Relaxed surfaces of Ru3B2 (P63/mmc)

Miller indices refer to the conventional cell with roughly a = 2.8 Å, c = 15.5 Å. A slab's termination, or an adsorbate's site, needn't be the most stable one. Unless it was free, the lattice is the bulk crystal's, which may come from another functional.

A (0001) slab with N added as an adsorbate (B28NRu42), relaxed in r2SCAN with the first 35 atoms held:
71
Lattice="-1.4157 7.3564 0 -7.0787 2.4521 0 0 0 27.8418" pbc="T T F"
Ru -1.416 0.817 6.011
Ru -5.663 3.27 6.011
Ru -2.831 3.27 6.011
Ru -7.079 5.722 6.011
Ru -4.247 5.722 6.011
Ru -1.416 5.722 6.011
Ru -5.663 8.174 6.011
B -2.831 1.635 7.289
B -7.079 4.087 7.289
B -4.247 4.087 7.289
B -1.416 4.087 7.289
B -5.663 6.539 7.289
B -2.831 6.539 7.289
B -7.079 8.991 7.289
Ru -1.416 0.817 8.8
Ru -5.663 3.27 8.8
Ru -2.831 3.27 8.8
Ru -7.079 5.722 8.8
Ru -4.247 5.722 8.8
Ru -1.416 5.722 8.8
Ru -5.663 8.174 8.8
B -2.831 1.635 10.224
B -7.079 4.087 10.224
B -4.247 4.087 10.224
B -1.416 4.087 10.224
B -5.663 6.539 10.224
B -2.831 6.539 10.224
B -7.079 8.991 10.224
Ru -1.416 0.817 11.613
Ru -5.663 3.27 11.613
Ru -2.831 3.27 11.613
Ru -7.079 5.722 11.613
Ru -4.247 5.722 11.613
Ru -1.416 5.722 11.613
Ru -5.663 8.174 11.613
Ru -2.827 1.635 13.726
Ru -7.077 4.088 13.731
Ru -4.247 4.085 13.731
Ru -1.416 4.087 13.724
Ru -5.665 6.543 13.726
Ru -2.834 6.536 13.726
Ru -7.08 8.992 13.731
B -1.409 0.807 15.109
B -5.663 3.27 15.114
B -2.824 3.268 15.111
B -7.081 5.729 15.111
B -4.259 5.721 15.109
B -1.421 5.716 15.111
B -5.658 8.184 15.109
Ru -2.819 1.633 16.541
Ru -1.416 4.087 16.541
Ru -2.839 6.529 16.541
Ru -5.667 6.551 16.541
Ru -7.085 4.096 16.552
Ru -4.236 4.087 16.552
Ru -7.084 8.981 16.552
B -1.377 0.749 18.039
B -2.817 3.23 18.048
B -5.663 3.27 17.956
B -4.326 5.722 18.039
B -1.457 5.729 18.048
B -7.051 5.754 18.048
B -5.623 8.241 18.039
Ru -2.722 1.596 19.335
Ru -1.416 4.087 19.329
Ru -2.92 6.463 19.335
Ru -5.684 6.653 19.335
Ru -7.063 4.085 19.368
Ru -4.257 4.074 19.368
Ru -7.085 9.006 19.368
N -5.663 3.27 20.438

A (0001) slab with N added as an adsorbate (B28NRu42), relaxed in r2SCAN with the first 35 atoms held:
71
Lattice="-1.4157 7.3564 0 -7.0787 2.4521 0 0 0 27.8418" pbc="T T F"
Ru -1.416 0.817 6.011
Ru -5.663 3.27 6.011
Ru -2.831 3.27 6.011
Ru -7.079 5.722 6.011
Ru -4.247 5.722 6.011
Ru -1.416 5.722 6.011
Ru -5.663 8.174 6.011
B -2.831 1.635 7.289
B -7.079 4.087 7.289
B -4.247 4.087 7.289
B -1.416 4.087 7.289
B -5.663 6.539 7.289
B -2.831 6.539 7.289
B -7.079 8.991 7.289
Ru -1.416 0.817 8.8
Ru -5.663 3.27 8.8
Ru -2.831 3.27 8.8
Ru -7.079 5.722 8.8
Ru -4.247 5.722 8.8
Ru -1.416 5.722 8.8
Ru -5.663 8.174 8.8
B -2.831 1.635 10.224
B -7.079 4.087 10.224
B -4.247 4.087 10.224
B -1.416 4.087 10.224
B -5.663 6.539 10.224
B -2.831 6.539 10.224
B -7.079 8.991 10.224
Ru -1.416 0.817 11.613
Ru -5.663 3.27 11.613
Ru -2.831 3.27 11.613
Ru -7.079 5.722 11.613
Ru -4.247 5.722 11.613
Ru -1.416 5.722 11.613
Ru -5.663 8.174 11.613
Ru -2.827 1.637 13.739
Ru -7.083 4.09 13.739
Ru -4.247 4.086 13.726
Ru -1.416 4.082 13.739
Ru -5.664 6.539 13.726
Ru -2.831 6.54 13.726
Ru -7.079 8.991 13.721
B -1.416 0.814 15.12
B -5.666 3.276 15.103
B -2.834 3.271 15.12
B -7.076 5.723 15.12
B -4.247 5.722 15.098
B -1.42 5.716 15.103
B -5.656 8.173 15.103
Ru -4.244 4.088 16.539
Ru -5.663 6.536 16.539
Ru -2.834 6.541 16.539
Ru -7.079 8.991 16.516
Ru -2.831 1.635 16.576
Ru -7.079 4.087 16.576
Ru -1.416 4.086 16.576
B -5.637 3.244 17.983
B -4.247 5.722 18.021
B -1.407 5.756 17.983
B -5.698 8.164 17.983
B -1.412 0.784 18.066
B -2.862 3.283 18.066
B -7.052 5.741 18.066
Ru -4.357 4.12 19.324
Ru -2.806 6.427 19.324
Ru -5.579 6.617 19.324
Ru -7.079 8.991 19.289
Ru -2.786 1.645 19.426
Ru -1.43 4.042 19.426
Ru -7.11 4.121 19.426
N -1.416 2.452 20.539

A (0001) slab with O added as an adsorbate (B28ORu42), relaxed in r2SCAN with the first 35 atoms held:
71
Lattice="-1.4157 7.3564 0 -7.0787 2.4521 0 0 0 27.8418" pbc="T T F"
Ru -1.416 0.817 6.011
Ru -5.663 3.27 6.011
Ru -2.831 3.27 6.011
Ru -7.079 5.722 6.011
Ru -4.247 5.722 6.011
Ru -1.416 5.722 6.011
Ru -5.663 8.174 6.011
B -2.831 1.635 7.289
B -7.079 4.087 7.289
B -4.247 4.087 7.289
B -1.416 4.087 7.289
B -5.663 6.539 7.289
B -2.831 6.539 7.289
B -7.079 8.991 7.289
Ru -1.416 0.817 8.8
Ru -5.663 3.27 8.8
Ru -2.831 3.27 8.8
Ru -7.079 5.722 8.8
Ru -4.247 5.722 8.8
Ru -1.416 5.722 8.8
Ru -5.663 8.174 8.8
B -2.831 1.635 10.224
B -7.079 4.087 10.224
B -4.247 4.087 10.224
B -1.416 4.087 10.224
B -5.663 6.539 10.224
B -2.831 6.539 10.224
B -7.079 8.991 10.224
Ru -1.416 0.817 11.613
Ru -5.663 3.27 11.613
Ru -2.831 3.27 11.613
Ru -7.079 5.722 11.613
Ru -4.247 5.722 11.613
Ru -1.416 5.722 11.613
Ru -5.663 8.174 11.613
Ru -2.828 1.635 13.725
Ru -7.077 4.087 13.727
Ru -4.248 4.086 13.727
Ru -1.416 4.087 13.724
Ru -5.665 6.542 13.725
Ru -2.833 6.536 13.725
Ru -7.079 8.993 13.727
B -1.414 0.808 15.109
B -5.663 3.27 15.114
B -2.826 3.268 15.111
B -7.08 5.728 15.111
B -4.257 5.725 15.109
B -1.42 5.717 15.111
B -5.656 8.18 15.109
Ru -2.824 1.636 16.541
Ru -7.09 4.094 16.543
Ru -4.235 4.093 16.543
Ru -1.416 4.087 16.542
Ru -5.668 6.544 16.541
Ru -2.834 6.532 16.54
Ru -7.08 8.978 16.543
B -1.385 0.766 18.043
B -5.663 3.269 17.951
B -4.307 5.721 18.043
B -5.634 8.226 18.044
B -2.841 3.258 18.055
B -7.064 5.718 18.056
B -1.421 5.735 18.055
Ru -2.74 1.612 19.329
Ru -1.416 4.087 19.323
Ru -2.896 6.471 19.329
Ru -5.689 6.629 19.329
Ru -7.055 4.059 19.359
Ru -4.283 4.08 19.359
Ru -7.067 9.025 19.359
O -5.663 3.269 20.603

A (0001) slab with O added as an adsorbate (B28ORu42), relaxed in r2SCAN with the first 35 atoms held:
71
Lattice="-1.4157 7.3564 0 -7.0787 2.4521 0 0 0 27.8418" pbc="T T F"
Ru -1.416 0.817 6.011
Ru -5.663 3.27 6.011
Ru -2.831 3.27 6.011
Ru -7.079 5.722 6.011
Ru -4.247 5.722 6.011
Ru -1.416 5.722 6.011
Ru -5.663 8.174 6.011
B -2.831 1.635 7.289
B -7.079 4.087 7.289
B -4.247 4.087 7.289
B -1.416 4.087 7.289
B -5.663 6.539 7.289
B -2.831 6.539 7.289
B -7.079 8.991 7.289
Ru -1.416 0.817 8.8
Ru -5.663 3.27 8.8
Ru -2.831 3.27 8.8
Ru -7.079 5.722 8.8
Ru -4.247 5.722 8.8
Ru -1.416 5.722 8.8
Ru -5.663 8.174 8.8
B -2.831 1.635 10.224
B -7.079 4.087 10.224
B -4.247 4.087 10.224
B -1.416 4.087 10.224
B -5.663 6.539 10.224
B -2.831 6.539 10.224
B -7.079 8.991 10.224
Ru -1.416 0.817 11.613
Ru -5.663 3.27 11.613
Ru -2.831 3.27 11.613
Ru -7.079 5.722 11.613
Ru -4.247 5.722 11.613
Ru -1.416 5.722 11.613
Ru -5.663 8.174 11.613
Ru -2.832 1.635 13.725
Ru -7.079 4.083 13.728
Ru -4.247 4.088 13.725
Ru -1.415 4.086 13.725
Ru -5.663 6.539 13.723
Ru -2.828 6.541 13.728
Ru -7.082 8.993 13.728
B -1.417 0.817 15.116
B -5.663 3.27 15.116
B -2.831 3.27 15.109
B -7.078 5.719 15.109
B -4.245 5.724 15.109
B -1.415 5.721 15.116
B -5.666 8.175 15.109
Ru -2.832 1.633 16.54
Ru -4.249 4.089 16.54
Ru -1.414 4.087 16.54
Ru -5.663 6.539 16.533
Ru -7.08 4.096 16.551
Ru -2.839 6.534 16.551
Ru -7.07 8.987 16.551
B -1.442 0.82 18.038
B -5.647 3.291 18.038
B -2.831 3.27 18.034
B -7.068 5.715 18.027
B -4.246 5.735 18.027
B -1.405 5.697 18.038
B -5.675 8.168 18.027
Ru -2.904 1.649 19.325
Ru -1.391 4.017 19.325
Ru -4.199 4.143 19.325
Ru -5.663 6.539 19.308
Ru -7.108 4.009 19.38
Ru -2.75 6.553 19.38
Ru -7.132 9.055 19.38
O 0 0 20.708
